Relaxed structures: P-421c Pd4Se(100) on F-43m ZnS(110)

2 cells of Pd4Se(100) on 3 of ZnS(110), with [010] along [001]; the film is strained by +2.2% and +0.3% in the plane and −1.2% along its normal. The learned potential PET-MAD placed the film on the substrate, for up to three pairs of terminations. DFT then relaxed up to 6 Å on each side of the interface, with the rest of the substrate held and the rest of the film rigid, and the same atoms of each slab alone.

The strained slab of P-421c Pd4Se(100) alone (40 Pd and 10 Se atoms), relaxed in r2SCAN+rVV10:
50
Lattice="0 5.3705 0 -11.3925 0 0 0 0 25.6" pbc="T T F"
Pd -8.046 2.779 6.711
Pd -2.374 2.775 6.719
Pd -11.088 3.504 7.343
Pd -5.385 3.525 7.344
Pd -10.057 0.95 7.515
Pd -4.397 0.959 7.514
Pd -7.071 0.387 7.742
Pd -1.349 0.404 7.752
Se -8.979 4.312 8.27
Se -3.273 4.343 8.262
Pd -7.14 2.753 9.224
Pd -1.452 2.762 9.229
Pd -9.917 2.406 9.769
Pd -4.22 2.413 9.767
Pd -11.061 4.957 9.892
Pd -5.37 4.96 9.89
Pd -8.223 0.079 10.361
Pd -2.526 0.082 10.363
Se -6.192 1.553 11.078
Se -0.499 1.552 11.077
Pd -8.132 3.014 11.79
Pd -2.438 3.014 11.793
Pd -11.003 3.557 12.268
Pd -5.307 3.557 12.268
Pd -9.933 0.877 12.455
Pd -4.236 0.877 12.455
Pd -7.092 0.339 12.995
Pd -1.395 0.339 12.995
Se -9.05 4.263 13.66
Se -3.354 4.263 13.66
Pd -7.087 2.822 14.362
Pd -1.391 2.822 14.362
Pd -9.898 2.294 14.877
Pd -4.202 2.294 14.877
Pd -11.007 5.011 15.008
Pd -5.311 5.011 15.008
Pd -8.136 0.084 15.549
Pd -2.44 0.084 15.549
Se -6.16 1.62 16.293
Se -0.463 1.62 16.293
Pd -8.087 2.934 17.089
Pd -2.391 2.934 17.089
Pd -10.888 3.577 17.415
Pd -5.192 3.577 17.415
Pd -9.912 0.844 17.61
Pd -4.215 0.844 17.61
Pd -7.083 0.154 18.03
Pd -1.387 0.154 18.03
Se -9.044 4.315 18.853
Se -3.348 4.315 18.853

The interface (40 Pd, 30 S, 10 Se and 30 Zn atoms), relaxed in r2SCAN+rVV10:
110
Lattice="0 5.3705 0 -11.3925 0 0 0 0 44.8" pbc="T T F"
S -7.597 4.121 7.042
S -3.799 4.121 7.042
S -0.002 4.121 7.042
Zn -9.497 3.067 7.607
Zn -5.699 3.067 7.607
Zn -1.902 3.067 7.607
Zn -11.391 5.366 8.982
Zn -7.593 5.366 8.982
Zn -3.796 5.366 8.982
S -9.493 1.343 9.084
S -5.695 1.343 9.084
S -1.898 1.343 9.084
S -11.391 4.047 10.941
S -7.594 4.047 10.941
S -3.796 4.047 10.941
Zn -9.493 2.696 10.99
Zn -5.695 2.696 10.99
Zn -1.898 2.696 10.99
Zn -7.595 0 12.861
Zn -3.797 0 12.861
Zn 0 0 12.861
S -9.494 1.343 12.861
S -5.696 1.343 12.861
S -1.899 1.343 12.861
Zn -9.494 2.685 14.759
Zn -5.696 2.685 14.759
Zn -1.899 2.685 14.759
S -7.595 4.028 14.759
S -3.797 4.028 14.759
S 0 4.028 14.759
Zn -7.595 0 16.658
Zn -3.797 0 16.658
Zn 0 0 16.658
S -9.494 1.343 16.658
S -5.696 1.343 16.658
S -1.899 1.343 16.658
Zn -9.494 2.685 18.557
Zn -5.696 2.685 18.557
Zn -1.899 2.685 18.557
S -7.595 4.028 18.557
S -3.797 4.028 18.557
S 0 4.028 18.557
Zn -7.597 0.001 20.442
Zn -3.788 0.009 20.441
S -9.492 1.342 20.449
S -5.697 1.343 20.456
S -1.889 1.345 20.462
Zn -11.39 5.365 20.478
Zn -5.7 2.726 22.338
S -7.618 4.041 22.348
S -3.76 3.986 22.31
Zn -9.537 2.672 22.353
Zn -1.821 2.667 22.385
S -11.381 4.054 22.401
Zn -3.715 0.107 24.049
Zn -7.652 0.231 24.082
S -5.642 1.345 24.209
S -1.766 1.284 24.249
S -9.623 1.411 24.288
Zn -11.299 5.126 24.524
Pd -10.308 3.045 26
Se -8.086 4.061 26.024
Se -3.16 3.994 26.097
Pd -5.104 2.529 26.213
Pd -1.577 2.177 26.479
Pd -7.659 1.867 26.974
Pd -0.909 4.818 26.955
Pd -6.189 4.822 27.318
Pd -3.545 0.503 27.538
Pd -9.479 5.215 27.592
Se -11.332 1.357 28.175
Se -5.657 1.529 28.467
Pd -3.763 3.197 28.599
Pd -9.45 2.75 28.89
Pd -0.925 3.277 29.329
Pd -7.689 0.664 29.65
Pd -6.617 3.402 29.577
Pd -1.849 0.616 29.662
Pd -10.509 0.098 30.143
Pd -4.751 0.137 30.178
Se -2.822 4.007 30.821
Se -8.606 4.044 30.866
Pd -10.498 2.602 31.483
Pd -4.801 2.602 31.483
Pd -7.644 2.06 32.02
Pd -1.948 2.06 32.02
Pd -6.574 4.74 32.207
Pd -0.877 4.74 32.207
Pd -9.429 5.277 32.747
Pd -3.732 5.277 32.747
Se -11.39 1.38 33.398
Se -5.693 1.38 33.398
Pd -9.394 2.819 34.137
Pd -3.698 2.819 34.137
Pd -6.543 3.31 34.623
Pd -0.847 3.31 34.623
Pd -7.645 0.541 34.736
Pd -1.949 0.541 34.736
Pd -10.449 0.185 35.265
Pd -4.752 0.185 35.265
Se -8.54 3.959 36.211
Se -2.844 3.959 36.211
Pd -10.481 2.584 36.784
Pd -4.785 2.584 36.784
Pd -7.44 1.962 37.028
Pd -1.744 1.962 37.028
Pd -6.467 4.801 37.203
Pd -0.77 4.801 37.203
Pd -9.508 0.152 37.74
Pd -3.812 0.152 37.74

The strained slab of P-421c Pd4Se(100) alone (40 Pd and 10 Se atoms), relaxed in r2SCAN+rVV10:
50
Lattice="0 5.3705 0 -11.3925 0 0 0 0 25.6" pbc="T T F"
Se -8.543 4.028 6.78
Se -2.847 4.028 6.78
Pd -10.521 2.835 7.566
Pd -4.825 2.836 7.566
Pd -7.72 2.104 8.028
Pd -2.024 2.104 8.028
Pd -6.723 4.728 8.244
Pd -1.027 4.728 8.244
Pd -9.491 5.327 8.604
Pd -3.794 5.327 8.604
Se -5.721 1.345 9.278
Se -0.025 1.345 9.278
Pd -9.449 2.853 10.07
Pd -3.752 2.853 10.07
Pd -6.548 3.337 10.604
Pd -0.852 3.337 10.604
Pd -7.686 0.682 10.719
Pd -1.99 0.682 10.719
Pd -10.506 0.156 11.245
Pd -4.81 0.156 11.245
Se -8.535 4.066 11.958
Se -2.839 4.066 11.958
Pd -10.491 2.61 12.597
Pd -4.795 2.61 12.597
Pd -7.637 2.068 13.133
Pd -1.941 2.068 13.133
Pd -6.567 4.748 13.32
Pd -0.87 4.748 13.32
Pd -9.422 5.285 13.86
Pd -3.726 5.285 13.86
Se -11.383 1.388 14.512
Se -5.686 1.388 14.512
Pd -9.387 2.827 15.25
Pd -3.691 2.827 15.25
Pd -6.536 3.318 15.736
Pd -0.84 3.318 15.736
Pd -7.638 0.549 15.849
Pd -1.942 0.549 15.849
Pd -10.442 0.193 16.378
Pd -4.745 0.193 16.378
Se -8.534 3.967 17.324
Se -2.837 3.967 17.324
Pd -10.474 2.592 17.898
Pd -4.778 2.592 17.898
Pd -7.433 1.97 18.141
Pd -1.737 1.97 18.141
Pd -6.46 4.809 18.316
Pd -0.764 4.809 18.316
Pd -9.501 0.16 18.854
Pd -3.805 0.16 18.854
